Relaxed point defects in Ba4Sb2Te (I-42d)

Each is one defect in a periodic cell, named by the atoms that it adds and removes. Nearby atoms may have rearranged, and its site needn't be the most stable one. Unless it was free, the lattice is the bulk crystal's, which may come from another functional.

One Te vacancy (Ba48Sb24Te11), relaxed in r2SCAN+rVV10:
83
Lattice="10.4544 0 0 0 -10.4544 0 0 0 -31.2616" pbc="T T T"
Ba 7.089 -9.697 -30.68
Ba 3.366 -0.757 -30.68
Sb 3.875 -7.844 -29.958
Sb 6.58 -2.61 -29.958
Ba 7.075 -6.006 -29.257
Ba 3.38 -4.448 -29.257
Te 0 -5.227 -28.652
Ba 0.788 -8.596 -28.014
Ba 9.667 -1.858 -28.014
Sb 7.849 -9.109 -27.364
Sb 2.606 -1.346 -27.364
Ba 4.467 -8.611 -26.651
Ba 5.988 -1.844 -26.651
Te 5.227 -5.227 -26.056
Ba 8.603 -5.996 -25.446
Ba 1.852 -4.459 -25.446
Sb 1.352 -7.84 -24.733
Sb 9.102 -2.615 -24.733
Ba 8.609 -9.683 -24.045
Ba 1.845 -0.772 -24.045
Te 5.227 0 -23.448
Ba 4.459 -7.076 -22.841
Ba 5.996 -3.378 -22.841
Sb 7.841 -6.577 -22.141
Sb 2.613 -3.878 -22.141
Ba 0.769 -7.072 -21.433
Ba 9.686 -3.382 -21.433
Te 0 0 -20.838
Ba 7.076 -9.686 -20.238
Ba 3.379 -0.768 -20.238
Sb 3.879 -7.84 -19.537
Sb 6.576 -2.614 -19.537
Ba 7.073 -5.998 -18.836
Ba 3.382 -4.456 -18.836
Te 0 -5.227 -18.233
Ba 0.77 -8.608 -17.631
Ba 9.684 -1.847 -17.631
Sb 7.841 -9.105 -16.934
Sb 2.613 -1.35 -16.934
Ba 4.458 -8.608 -16.233
Ba 5.997 -1.847 -16.233
Te 5.227 -5.227 -15.631
Ba 8.608 -5.997 -15.029
Ba 1.847 -4.458 -15.029
Sb 1.35 -7.841 -14.328
Sb 9.105 -2.613 -14.328
Ba 8.608 -9.684 -13.63
Ba 1.847 -0.77 -13.63
Te 5.227 0 -13.029
Ba 4.456 -7.073 -12.425
Ba 5.998 -3.382 -12.425
Sb 7.84 -6.576 -11.725
Sb 2.614 -3.879 -11.725
Ba 0.768 -7.076 -11.024
Ba 9.686 -3.379 -11.024
Te 0 0 -10.423
Ba 7.072 -9.686 -9.829
Ba 3.382 -0.769 -9.829
Sb 3.878 -7.841 -9.121
Sb 6.577 -2.613 -9.121
Ba 7.076 -5.996 -8.421
Ba 3.378 -4.459 -8.421
Te 0 -5.227 -7.813
Ba 0.772 -8.609 -7.216
Ba 9.683 -1.845 -7.216
Sb 7.84 -9.102 -6.529
Sb 2.615 -1.352 -6.529
Ba 4.459 -8.603 -5.816
Ba 5.996 -1.852 -5.816
Te 5.227 -5.227 -5.206
Ba 8.611 -5.988 -4.61
Ba 1.844 -4.467 -4.61
Sb 1.346 -7.849 -3.898
Sb 9.109 -2.606 -3.898
Ba 8.596 -9.667 -3.248
Ba 1.858 -0.788 -3.248
Te 5.227 0 -2.61
Ba 4.448 -7.075 -2.005
Ba 6.006 -3.38 -2.005
Sb 7.844 -6.58 -1.303
Sb 2.61 -3.875 -1.303
Ba 0.757 -7.089 -0.581
Ba 9.697 -3.366 -0.581
